Relaxed structures: R-3 TiNb3O6(11-20) on I-42d CuInS2(101)

1 cell of TiNb3O6(11-20) on 2 of CuInS2(101), with [1-10-1] along [11-1]; the film is strained by +4.8% and −1.0% in the plane and −1.4% along its normal. The learned potential PET-MAD placed the film on the substrate, for up to three pairs of terminations. DFT then relaxed up to 6 Å on each side of the interface, with the rest of the substrate held and the rest of the film rigid, and the same atoms of each slab alone.

The interface (20 Cu, 20 In, 36 Nb, 72 O, 40 S and 12 Ti atoms), relaxed in r2SCAN+rVV10:
200
Lattice="-2.7485 6.1944 0 -8.2456 -6.1944 0 0 0 64" pbc="T T F"
S -6.893 -0.528 7.476
S -1.396 -0.528 7.476
S -9.383 -2.906 8.676
S -3.886 -2.906 8.676
In -7.856 1.217 8.76
In -2.358 1.217 8.76
In -5.48 -1.175 9.341
In -2.731 5.019 9.341
S -9.729 0.827 10.258
S -4.232 0.827 10.258
Cu -8.348 -3.522 10.616
Cu -5.6 2.673 10.616
S -7.009 -1.733 11.26
S -4.26 4.461 11.26
Cu -8.227 0.115 11.862
Cu -2.73 0.115 11.862
S -6.885 1.922 12.372
S -1.388 1.922 12.372
In -5.497 -2.343 13.12
In -2.748 3.852 13.12
S -9.46 -0.489 13.735
S -3.963 -0.489 13.735
In -8.246 -4.83 14.351
In -5.497 1.364 14.351
S -6.871 -2.906 15.11
S -4.123 3.289 15.11
Cu -8.246 -1.123 15.583
Cu -2.748 -1.123 15.583
S -7.031 0.73 16.199
S -1.534 0.73 16.199
Cu -5.497 -3.61 16.814
Cu -2.748 2.584 16.814
S -9.62 -1.828 17.287
S -4.123 -1.828 17.287
In -8.246 -6.098 18.046
In -5.497 0.097 18.046
S -6.712 -4.244 18.662
S -3.963 1.95 18.662
In -8.246 -2.391 19.277
In -5.497 3.803 19.277
S -6.871 -0.467 20.036
S -1.374 -0.467 20.036
Cu -8.246 1.316 20.509
Cu -2.748 1.316 20.509
S -4.282 -3.025 21.125
S -1.534 3.17 21.125
Cu -5.497 -1.171 21.741
Cu -2.748 5.023 21.741
S -9.62 0.611 22.213
S -4.123 0.611 22.213
In -8.246 -3.659 22.972
In -5.497 2.536 22.972
S -6.712 -1.805 23.588
S -3.963 4.389 23.588
In -8.246 0.048 24.204
In -2.748 0.048 24.204
S -6.871 1.973 24.963
S -1.374 1.973 24.963
Cu -5.497 -2.439 25.435
Cu -2.748 3.755 25.435
S -9.78 -0.586 26.051
S -4.282 -0.586 26.051
Cu -8.279 -4.947 26.689
Cu -5.472 1.29 26.66
S -6.892 -3.157 27.117
S -4.054 3.018 27.171
In -8.267 -1.26 27.876
In -2.693 -1.249 27.862
S -6.866 0.702 28.39
S -1.161 0.611 28.603
In -5.657 -3.696 29.219
In -2.75 2.447 29.259
S -4.214 -1.755 29.769
Cu -5.255 0.179 29.773
S -9.573 -1.786 29.931
Cu -10.52 0.355 30.149
Cu -8.176 -3.206 30.861
S -4.387 1.798 30.98
Cu -5.298 3.755 31.112
S -6.481 -4.476 31.422
O -1.256 1.769 31.955
O -2.331 -0.889 32.215
Nb -2.78 0.969 32.911
O -10.361 -0.617 33.161
Nb -8.343 -4.837 33.534
O -3.463 2.835 33.732
Nb -4.004 4.999 33.811
O -4.593 0.514 34.013
O -8.741 -2.882 34.185
Ti -9.251 -1.123 34.646
Ti -5.114 2.182 34.772
O -5.543 4.076 34.863
O -9.739 0.843 35.171
Nb -2.068 2.419 35.233
Nb -3.249 -0.186 35.452
O -2.526 4.583 35.594
O -6.649 1.647 35.733
O -7.902 -0.917 36.021
Nb -0.56 0.282 36.175
O -3.886 1.853 36.168
Nb -8.261 0.968 36.793
O -9.13 -3.996 36.886
O -4.904 -0.615 36.901
O -2.175 -0.426 37.243
O -6.248 -3.403 37.514
Nb -5.559 1.346 37.535
Nb -6.711 -1.216 37.711
O -10.073 0.373 37.834
O -6.03 3.287 38.084
Ti -8.081 -3.926 38.433
Ti -3.493 -1.067 38.426
O -8.267 -2.083 38.788
O -4.242 0.837 39.028
Nb -7.617 2.418 39.133
O -5.317 -1.575 39.344
Nb -8.757 -0.144 39.35
O -1.135 1.649 39.641
O -6.677 -4.375 39.963
O -2.464 -0.991 39.998
Nb -6.05 0.247 40.054
Nb -2.77 0.955 40.708
O -10.391 -0.612 40.802
O -6.363 2.194 40.763
O -7.686 -0.454 41.113
Nb -8.309 -4.846 41.407
O -3.507 2.776 41.411
Nb -3.956 4.975 41.625
O -4.588 0.36 41.73
O -8.812 -2.908 41.962
Ti -8.991 -1.067 42.323
Ti -5.332 2.268 42.33
O -5.518 4.111 42.685
O -9.739 0.837 42.925
Nb -2.12 2.418 43.03
Nb -3.26 -0.144 43.247
O -2.569 4.619 43.241
O -6.632 1.649 43.538
O -7.961 -0.991 43.895
O -3.928 1.819 43.86
Nb -0.553 0.247 43.951
Nb -8.267 0.955 44.604
O -9.111 -4 44.66
O -4.894 -0.612 44.699
O -2.189 -0.454 45.009
O -6.255 -3.418 45.308
Nb -5.56 1.348 45.304
Nb -6.705 -1.219 45.522
O -10.085 0.36 45.626
O -6.064 3.286 45.859
Ti -8.081 -3.926 46.227
Ti -3.493 -1.067 46.22
O -8.267 -2.083 46.582
O -4.242 0.837 46.822
Nb -7.617 2.418 46.926
O -5.317 -1.575 47.138
Nb -8.757 -0.144 47.144
O -1.135 1.649 47.435
O -6.677 -4.375 47.757
O -2.464 -0.991 47.792
Nb -6.05 0.247 47.848
Nb -2.77 0.955 48.501
O -10.391 -0.612 48.596
O -6.363 2.194 48.557
O -7.686 -0.454 48.906
Nb -8.309 -4.846 49.201
O -3.507 2.776 49.205
Nb -3.956 4.975 49.419
O -4.588 0.36 49.523
O -8.812 -2.908 49.756
Ti -8.991 -1.067 50.117
Ti -5.332 2.268 50.124
O -5.518 4.111 50.479
O -9.753 0.819 50.725
Nb -2.115 2.415 50.846
Nb -3.255 -0.138 51.014
O -2.58 4.603 51.045
O -6.631 1.645 51.332
O -7.933 -0.997 51.664
O -3.925 1.827 51.652
Nb -0.564 0.223 51.751
O -4.959 -0.598 52.412
Nb -8.239 0.912 52.392
O -9.152 -4.087 52.546
O -2.201 -0.439 52.852
O -6.256 -3.382 52.992
Nb -5.592 1.414 53.131
Nb -6.765 -1.197 53.334
O -10.097 0.321 53.38
O -6.079 3.349 53.737
Ti -3.747 -0.936 53.807
Ti -7.801 -3.89 53.89
O -8.36 -2.131 54.336
O -4.269 0.709 54.626
Nb -7.615 2.427 54.792
O -5.365 -1.608 54.935
Nb -8.726 -0.182 54.965
O -6.757 -4.423 55.424
Nb -6.128 0.295 55.684
O -6.485 2.102 56.312
O -7.683 -0.494 56.559

The strained slab of R-3 TiNb3O6(11-20) alone (36 Nb, 72 O and 12 Ti atoms), relaxed in r2SCAN+rVV10:
120
Lattice="-2.7485 6.1944 0 -8.2456 -6.1944 0 0 0 38.4" pbc="T T F"
O -1.163 1.703 6.928
O -2.368 -0.902 7.166
Nb -2.719 0.919 7.81
O -10.335 -0.588 8.093
Nb -8.371 -4.849 8.501
O -3.496 2.819 8.594
Nb -4.019 4.972 8.692
O -4.601 0.51 8.889
O -8.756 -2.891 9.146
Ti -9.269 -1.132 9.586
Ti -5.117 2.161 9.675
O -5.548 4.057 9.767
O -9.747 0.832 10.123
Nb -2.093 2.398 10.152
Nb -3.261 -0.204 10.355
O -2.539 4.562 10.522
O -6.657 1.632 10.652
O -7.907 -0.923 10.949
Nb -0.587 0.258 11.109
O -3.901 1.827 11.071
Nb -8.273 0.956 11.724
O -9.161 -4.021 11.815
O -4.918 -0.625 11.823
O -2.201 -0.452 12.154
O -6.264 -3.415 12.439
Nb -5.574 1.335 12.456
Nb -6.723 -1.227 12.639
O -10.088 0.359 12.762
O -6.046 3.275 13.01
Ti -8.098 -3.939 13.358
Ti -3.51 -1.079 13.351
O -8.284 -2.096 13.713
O -4.259 0.824 13.953
Nb -7.634 2.406 14.058
O -5.334 -1.588 14.269
Nb -8.774 -0.156 14.275
O -1.152 1.636 14.566
O -6.694 -4.388 14.888
O -2.481 -1.003 14.923
Nb -6.067 0.234 14.979
Nb -2.787 0.942 15.632
O -10.408 -0.624 15.727
O -6.38 2.182 15.688
O -7.703 -0.467 16.037
Nb -8.326 -4.859 16.332
O -3.524 2.764 16.336
Nb -3.973 4.963 16.55
O -4.605 0.348 16.654
O -8.829 -2.921 16.887
Ti -9.007 -1.079 17.248
Ti -5.349 2.256 17.255
O -5.535 4.099 17.61
O -9.756 0.824 17.85
Nb -2.136 2.406 17.954
Nb -3.277 -0.156 18.172
O -2.586 4.607 18.166
O -6.649 1.636 18.463
O -7.978 -1.003 18.82
O -3.945 1.807 18.785
Nb -0.57 0.234 18.876
Nb -8.284 0.942 19.529
O -9.128 -4.013 19.585
O -4.911 -0.624 19.624
O -2.206 -0.467 19.934
O -6.272 -3.431 20.233
Nb -5.577 1.336 20.229
Nb -6.722 -1.231 20.447
O -10.102 0.348 20.551
O -6.081 3.274 20.784
Ti -3.51 -1.079 21.145
Ti -8.098 -3.939 21.152
O -8.284 -2.096 21.507
O -4.259 0.824 21.747
Nb -7.634 2.406 21.851
O -5.334 -1.588 22.063
Nb -8.774 -0.156 22.069
O -1.152 1.636 22.36
O -6.694 -4.388 22.682
O -2.481 -1.003 22.716
Nb -6.067 0.234 22.773
Nb -2.787 0.942 23.426
O -10.408 -0.624 23.52
O -6.38 2.182 23.482
O -7.703 -0.467 23.831
Nb -8.326 -4.859 24.126
O -3.524 2.764 24.129
Nb -3.973 4.963 24.343
O -4.605 0.348 24.448
O -8.829 -2.921 24.681
Ti -9.007 -1.079 25.041
Ti -5.349 2.256 25.049
O -5.535 4.099 25.404
O -9.77 0.806 25.649
Nb -2.131 2.403 25.77
Nb -3.272 -0.15 25.938
O -2.597 4.591 25.97
O -6.648 1.632 26.257
O -7.949 -1.01 26.589
O -3.942 1.815 26.576
Nb -0.581 0.211 26.675
O -4.976 -0.611 27.336
Nb -8.256 0.9 27.317
O -9.169 -4.1 27.471
O -2.218 -0.451 27.777
O -6.273 -3.394 27.916
Nb -5.609 1.402 28.056
Nb -6.782 -1.209 28.259
O -10.114 0.308 28.305
Ti -3.764 -0.948 28.731
O -6.096 3.337 28.661
Ti -7.818 -3.902 28.815
O -8.377 -2.143 29.26
O -4.286 0.697 29.55
Nb -7.632 2.415 29.717
O -5.382 -1.62 29.859
Nb -8.743 -0.194 29.89
O -6.774 -4.436 30.349
Nb -6.145 0.282 30.608
O -6.502 2.09 31.236
O -7.7 -0.507 31.483

The interface (20 Cu, 20 In, 36 Nb, 72 O, 40 S and 12 Ti atoms), relaxed in r2SCAN+rVV10:
200
Lattice="-2.7485 6.1944 0 -8.2456 -6.1944 0 0 0 64" pbc="T T F"
S -6.781 -4.136 7.468
S -4.032 2.058 7.468
Cu -8.252 -5.532 8.105
Cu -5.503 0.663 8.105
Cu -7.936 -2.775 8.757
Cu -5.187 3.42 8.757
S -7.004 -0.626 8.936
S -1.507 -0.626 8.936
In -8.35 1.441 9.517
In -2.853 1.441 9.517
S -9.519 -2.957 10.3
S -4.022 -2.957 10.3
In -5.496 -1.04 10.885
In -2.747 5.154 10.885
S -9.6 0.859 11.624
S -4.103 0.859 11.624
Cu -8.233 -3.565 12.107
Cu -5.484 2.629 12.107
S -7.031 -1.709 12.718
S -4.282 4.486 12.718
Cu -8.246 0.145 13.334
Cu -2.748 0.145 13.334
S -6.871 1.927 13.807
S -1.374 1.927 13.807
In -5.497 -2.343 14.566
In -2.748 3.852 14.566
S -9.46 -0.489 15.181
S -3.963 -0.489 15.181
In -8.246 -4.83 15.797
In -5.497 1.364 15.797
S -6.871 -2.906 16.556
S -4.123 3.289 16.556
Cu -8.246 -1.123 17.029
Cu -2.748 -1.123 17.029
S -7.031 0.73 17.645
S -1.534 0.73 17.645
Cu -5.497 -3.61 18.26
Cu -2.748 2.584 18.26
S -9.62 -1.828 18.733
S -4.123 -1.828 18.733
In -8.246 -6.098 19.492
In -5.497 0.097 19.492
S -6.712 -4.244 20.108
S -3.963 1.95 20.108
In -8.246 -2.391 20.724
In -5.497 3.803 20.724
S -6.871 -0.467 21.482
S -1.374 -0.467 21.482
Cu -8.246 1.316 21.955
Cu -2.748 1.316 21.955
S -4.282 -3.025 22.571
S -1.534 3.17 22.571
Cu -5.497 -1.171 23.187
Cu -2.748 5.023 23.187
S -9.62 0.611 23.66
S -4.123 0.611 23.66
In -8.246 -3.659 24.418
In -5.497 2.536 24.418
S -6.712 -1.805 25.034
S -3.963 4.389 25.034
In -8.246 0.048 25.65
In -2.748 0.048 25.65
S -6.912 1.985 26.38
S -1.357 1.968 26.422
Cu -5.517 -2.425 26.9
Cu -2.725 3.777 26.904
S -9.734 -0.577 27.517
S -4.302 -0.571 27.528
Cu -5.68 1.172 28.141
Cu -8.229 -4.922 28.175
S -4.338 3.058 28.388
S -6.858 -3.109 28.629
In -2.776 -1.159 29.417
In -8.122 -1.093 29.396
In -2.414 2.565 29.729
S -1.155 0.569 30.019
S -6.707 0.734 30.108
In -5.369 -3.479 30.607
S -9.849 -1.796 31.052
S -3.548 -2.03 31.563
O -6.576 -2.097 31.858
O -7.588 -4.499 32.15
Nb -8.207 -2.72 32.901
O -7.586 1.935 33.103
Nb -5.525 -2.234 33.548
O -8.914 -0.821 33.686
Nb -6.71 -4.88 33.783
O -1.792 3.023 33.966
O -5.954 -0.32 34.139
Ti -6.458 1.439 34.599
Ti -2.337 4.701 34.709
O -8.26 -5.799 34.816
O -4.203 -2.81 35.129
Nb -7.535 -1.235 35.197
Nb -8.711 -3.858 35.41
O -7.967 0.935 35.551
O -3.862 4.173 35.687
O -5.12 1.622 35.984
Nb -6.031 -3.37 36.145
O -9.356 -1.812 36.113
Nb -5.477 3.508 36.758
O -6.352 -1.451 36.855
O -2.124 1.924 36.864
O -7.64 -4.083 37.212
O -3.466 -0.864 37.475
Nb -2.777 3.886 37.495
Nb -3.931 1.324 37.675
O -4.544 -3.282 37.794
O -0.504 -0.369 38.046
Ti -5.302 -1.386 38.397
Ti -0.715 1.473 38.39
O -5.488 0.457 38.752
O -9.709 -2.817 38.992
Nb -2.09 -1.236 39.096
O -2.539 0.965 39.308
Nb -5.978 2.397 39.313
O -6.602 -2.005 39.605
O -3.898 -1.835 39.926
O -7.93 -4.645 39.961
Nb -3.271 2.787 40.017
Nb -8.237 -2.699 40.671
O -3.584 4.735 40.727
O -7.612 1.929 40.765
O -4.907 2.086 41.076
Nb -5.53 -2.306 41.371
O -8.974 -0.878 41.374
Nb -6.674 -4.873 41.588
O -1.81 2.9 41.693
O -6.033 -0.368 41.926
Ti -6.212 1.473 42.286
Ti -2.554 4.808 42.294
O -8.236 -5.737 42.649
O -4.212 -2.817 42.888
Nb -7.587 -1.236 42.993
Nb -8.727 -3.798 43.21
O -8.036 0.965 43.205
O -3.854 4.189 43.501
O -9.395 -1.835 43.823
Nb -6.02 -3.408 43.914
O -5.182 1.549 43.858
O -6.333 -1.46 44.623
Nb -5.488 3.495 44.568
O -2.115 1.929 44.662
O -7.656 -4.109 44.973
O -3.477 -0.878 45.271
Nb -2.782 3.888 45.268
Nb -3.926 1.321 45.485
O -4.558 -3.294 45.59
O -0.536 -0.368 45.823
Ti -5.302 -1.386 46.19
Ti -0.715 1.473 46.183
O -5.488 0.457 46.545
O -9.709 -2.817 46.785
Nb -2.09 -1.236 46.89
O -2.539 0.965 47.102
Nb -5.978 2.397 47.107
O -6.602 -2.005 47.398
O -3.898 -1.835 47.72
O -7.93 -4.645 47.755
Nb -3.271 2.787 47.811
Nb -8.237 -2.699 48.465
O -3.584 4.735 48.52
O -7.612 1.929 48.559
O -4.907 2.086 48.87
Nb -5.53 -2.306 49.164
O -8.974 -0.878 49.168
Nb -6.675 -4.873 49.382
O -1.81 2.9 49.486
O -6.033 -0.368 49.719
Ti -6.212 1.473 50.08
Ti -2.554 4.808 50.087
O -8.236 -5.737 50.442
O -4.226 -2.835 50.688
Nb -7.581 -1.239 50.809
Nb -8.722 -3.792 50.977
O -8.047 0.949 51.009
O -3.853 4.185 51.295
O -9.392 -1.827 51.615
O -5.154 1.543 51.627
Nb -6.031 -3.431 51.714
O -2.181 1.942 52.375
Nb -5.461 3.453 52.356
O -6.373 -1.547 52.509
O -7.668 -4.093 52.815
O -3.478 -0.842 52.955
Nb -2.813 3.954 53.094
O -4.57 -3.333 53.344
Nb -3.986 1.343 53.297
O -0.552 -0.305 53.7
Ti -0.968 1.604 53.77
Ti -5.022 -1.35 53.853
O -5.581 0.41 54.299
O -1.49 3.249 54.589
Nb -2.087 -1.227 54.756
O -2.586 0.932 54.898
Nb -5.948 2.359 54.928
O -3.978 -1.883 55.387
Nb -3.349 2.835 55.647
O -3.707 4.643 56.275
O -4.904 2.046 56.522
